Relaxed structures: I41/a CaWO4(001) on I41/amd In2S3(001)

2 cells of CaWO4(001) on 1 of In2S3(001), with [110] along [010]; the film is strained by +3.5% and +3.5% in the plane and −2.6% along its normal. The learned potential PET-MAD placed the film on the substrate, for up to three pairs of terminations. DFT then relaxed up to 6 Å on each side of the interface, with the rest of the substrate held and the rest of the film rigid, and the same atoms of each slab alone.

The interface (14 Ca, 24 In, 56 O, 36 S and 14 W atoms), relaxed in r2SCAN+rVV10:
144
Lattice="7.6427 0 0 0 7.6427 0 0 0 56" pbc="T T F"
S 2.119 3.824 6.84
S 5.523 3.818 6.843
S 5.576 0 7.279
S 2.061 7.64 7.278
In 3.817 1.911 7.405
In 3.82 5.731 7.402
In -0.001 3.821 8.171
In 1.831 0 9.817
In 5.814 0.002 9.817
S 0.002 1.899 9.823
S 7.642 5.744 9.821
S 3.823 1.803 9.929
S 3.821 5.841 9.928
In 3.821 3.821 11.308
S 1.841 0 12.377
S 5.802 0 12.377
In 0 1.763 12.509
In 0 5.88 12.509
S 1.741 3.821 12.652
S 5.902 3.821 12.652
S 0 2.08 15.13
S 0 5.562 15.13
In 2.058 3.821 15.273
In 5.584 3.821 15.273
S 3.821 1.98 15.405
S 3.821 5.662 15.405
In 0 0 16.474
S 1.961 3.821 17.922
S 5.682 3.821 17.922
S 1.961 0 17.981
S 5.682 0 17.981
In 3.821 1.911 17.952
In 3.821 5.732 17.952
In 0 3.821 19.43
S 3.821 1.841 20.498
S 3.821 5.802 20.498
In 2.058 0 20.631
In 5.584 0 20.631
S 0 1.741 20.774
S 0 5.902 20.774
S 1.741 0 23.252
S 5.902 0 23.252
In 0 2.058 23.395
In 0 5.584 23.395
S 1.841 3.821 23.527
S 5.802 3.821 23.527
In 3.821 0.001 24.582
S 3.781 2.003 26.024
S 3.865 5.642 26.024
S 0.049 1.92 26.073
In 5.799 3.746 26.073
In 1.848 3.898 26.073
S 7.597 5.725 26.073
In 0.003 0.001 27.724
In 3.7 1.973 28.597
S 5.631 3.741 28.61
S 2.018 3.905 28.61
In 3.95 5.674 28.597
S 5.532 0.141 29.025
S 2.118 7.505 29.026
O 0.51 1.795 30.842
O 3.459 2.137 30.829
O 4.194 5.512 30.829
O 7.144 5.855 30.841
Ca 5.811 1.871 31.723
Ca 1.845 5.779 31.723
W 1.955 1.937 31.808
W 5.699 5.713 31.807
O 2.191 0.368 32.693
O 1.666 3.487 32.706
O 5.99 4.165 32.706
O 5.465 7.283 32.692
O 7.357 1.498 33.507
O 4.119 2.322 33.489
O 3.54 5.33 33.489
O 0.302 6.154 33.507
Ca 3.83 0.005 34.449
W 3.832 3.826 34.44
W 0.01 0.005 34.467
Ca 0.009 3.827 34.457
O 1.473 0.334 35.447
O 2.378 3.503 35.437
O 5.288 4.152 35.434
O 6.192 7.321 35.45
O 4.288 1.601 36.212
O 7.198 2.232 36.215
O 0.467 5.423 36.212
O 3.377 6.053 36.215
Ca 1.921 1.915 37.214
W 5.743 1.916 37.213
W 1.921 5.737 37.213
Ca 5.742 5.736 37.214
O 6.054 0.462 38.215
O 5.421 3.371 38.209
O 2.232 4.284 38.215
O 1.6 7.192 38.209
O 3.51 1.459 38.962
O 0.322 2.375 38.954
O 7.331 5.28 38.962
O 4.143 6.196 38.954
Ca 0.009 0.006 39.956
W 3.832 0.005 39.959
W 0.01 3.826 39.959
Ca 3.831 3.827 39.956
O 5.288 0.321 40.955
O 6.197 3.512 40.958
O 1.467 4.143 40.955
O 2.376 7.333 40.958
O 0.467 1.601 41.698
O 3.377 2.232 41.7
O 4.288 5.423 41.698
O 7.198 6.053 41.7
W 1.921 1.916 42.698
Ca 5.742 1.915 42.699
Ca 1.921 5.736 42.699
W 5.743 5.737 42.698
O 2.232 0.462 43.7
O 1.6 3.371 43.694
O 6.054 4.284 43.7
O 5.421 7.192 43.694
O 7.313 1.468 44.486
O 4.166 2.363 44.483
O 3.491 5.289 44.486
O 0.345 6.184 44.483
W 0.008 0.004 45.458
Ca 3.829 0.003 45.497
Ca 0.007 3.824 45.497
W 3.829 3.826 45.458
O 1.505 0.298 46.409
O 2.331 3.528 46.405
O 5.326 4.12 46.409
O 6.152 7.35 46.405
O 4.154 1.624 47.281
O 7.322 2.2 47.28
O 0.333 5.446 47.281
O 3.501 6.021 47.28
Ca 1.917 1.911 48.102
Ca 5.738 5.732 48.102
W 5.739 1.908 48.16
W 1.917 5.729 48.16
O 5.937 0.457 49.138
O 5.547 3.355 49.141
O 2.116 4.278 49.138
O 1.726 7.177 49.141

The strained slab of I41/a CaWO4(001) alone (14 Ca, 56 O and 14 W atoms), relaxed in r2SCAN+rVV10:
84
Lattice="7.6427 0 0 0 7.6427 0 0 0 32" pbc="T T F"
O 0.484 1.725 6.822
O 3.35 2.111 6.821
O 4.302 5.547 6.823
O 7.168 5.932 6.821
W 1.918 1.918 7.82
W 5.737 5.739 7.82
Ca 5.744 1.917 7.868
Ca 1.922 5.738 7.868
O 2.199 0.332 8.701
O 1.64 3.504 8.701
O 6.02 4.154 8.701
O 5.46 7.326 8.701
O 7.372 1.509 9.546
O 4.117 2.326 9.545
O 3.551 5.33 9.546
O 0.296 6.148 9.545
W 0.018 0.007 10.498
Ca 3.835 0.008 10.476
Ca 0.014 3.829 10.476
W 3.84 3.829 10.498
O 1.481 0.333 11.479
O 2.381 3.504 11.483
O 5.302 4.154 11.478
O 6.203 7.325 11.483
O 4.298 1.602 12.256
O 7.208 2.232 12.258
O 0.477 5.423 12.256
O 3.387 6.054 12.258
Ca 1.93 1.915 13.258
W 5.753 1.916 13.256
W 1.931 5.738 13.256
Ca 5.752 5.737 13.258
O 6.064 0.463 14.259
O 5.431 3.371 14.252
O 2.242 4.284 14.259
O 1.61 7.193 14.252
O 3.52 1.459 15.006
O 0.332 2.376 14.997
O 7.341 5.28 15.006
O 4.153 6.197 14.997
Ca 0.019 0.006 15.999
W 3.841 0.005 16.002
W 0.02 3.827 16.002
Ca 3.841 3.828 15.999
O 5.298 0.322 16.999
O 6.207 3.513 17.002
O 1.477 4.143 16.999
O 2.386 7.334 17.002
O 0.477 1.602 17.741
O 3.387 2.232 17.744
O 4.298 5.423 17.741
O 7.208 6.054 17.744
W 1.931 1.916 18.741
Ca 5.752 1.915 18.743
Ca 1.93 5.737 18.743
W 5.753 5.738 18.741
O 2.242 0.463 19.744
O 1.61 3.371 19.737
O 6.064 4.284 19.744
O 5.431 7.193 19.737
O 7.323 1.469 20.529
O 4.176 2.364 20.527
O 3.501 5.29 20.529
O 0.355 6.185 20.527
W 0.018 0.005 21.502
Ca 3.838 0.004 21.541
Ca 0.017 3.825 21.541
W 3.839 3.826 21.502
O 2.341 3.529 22.449
O 6.162 7.35 22.449
O 1.515 0.299 22.453
O 5.336 4.12 22.453
O 4.164 1.625 23.325
O 7.332 2.2 23.324
O 0.343 5.446 23.325
O 3.511 6.021 23.324
Ca 1.927 1.911 24.145
Ca 5.748 5.733 24.145
W 5.749 1.908 24.203
W 1.927 5.73 24.203
O 5.947 0.458 25.181
O 5.557 3.356 25.185
O 2.126 4.279 25.181
O 1.736 7.177 25.185
